Relaxed surfaces of La2SiO5 (P21/c)

Miller indices refer to the conventional cell with roughly a = 9.3 Å, b = 7.5 Å, c = 7.0 Å, beta = 108.6°. A slab's termination, or an adsorbate's site, needn't be the most stable one. Unless it was free, the lattice is the bulk crystal's, which may come from another functional.

A (100) slab (16 La, 40 O and 8 Si atoms), relaxed in r2SCAN:
64
Lattice="7.0226 0 0 0 7.5928 0 0 0 31.646" pbc="T T F"
O 0.978 0.411 8.093
O 4.489 3.385 8.093
La 5.698 0.624 8.157
La 2.187 3.172 8.157
O 2.286 5.513 8.151
O 5.797 5.877 8.151
Si 5.608 4.389 8.745
Si 2.097 7 8.745
O 3.422 0.412 8.775
O 6.934 3.384 8.775
O 5.74 0.899 10.407
O 2.229 2.898 10.407
O 5.355 4.625 10.388
O 1.844 6.764 10.388
La 3.398 0.953 11.263
La 6.909 2.844 11.263
La 3.119 4.817 11.522
La 6.63 6.572 11.522
O 0.837 4.728 12.389
O 4.348 6.662 12.389
O 1.114 1.038 12.489
O 4.626 2.759 12.489
Si 0.908 0.576 14.043
Si 4.419 3.221 14.043
O 3.226 4.361 13.961
O 6.737 7.028 13.961
O 5.689 4.079 14.635
O 2.177 7.31 14.635
La 1.009 4.979 14.852
La 4.52 6.411 14.852
O 0.635 1.804 15.046
O 4.147 1.992 15.046
O 2.876 5.6 16.6
O 6.387 5.789 16.6
La 2.502 1.182 16.794
La 6.014 2.614 16.794
O 4.845 0.283 17.011
O 1.334 3.514 17.011
Si 2.604 4.372 17.603
Si 6.115 7.017 17.603
O 0.285 0.565 17.685
O 3.797 3.232 17.685
O 2.397 4.834 19.157
O 5.908 6.555 19.157
O 2.675 0.931 19.257
O 6.186 2.865 19.257
La 0.392 1.021 20.124
La 3.904 2.776 20.124
La 0.114 4.749 20.383
La 3.625 6.64 20.383
O 4.794 4.695 21.239
O 1.283 6.694 21.239
O 5.179 0.829 21.258
O 1.667 2.968 21.258
Si 4.926 0.593 22.901
Si 1.415 3.204 22.901
O 0.089 4.208 22.871
O 3.6 7.181 22.871
O 1.226 1.716 23.495
O 4.737 2.08 23.495
La 4.836 4.421 23.489
La 1.325 6.969 23.489
O 2.534 4.207 23.553
O 6.045 7.182 23.553
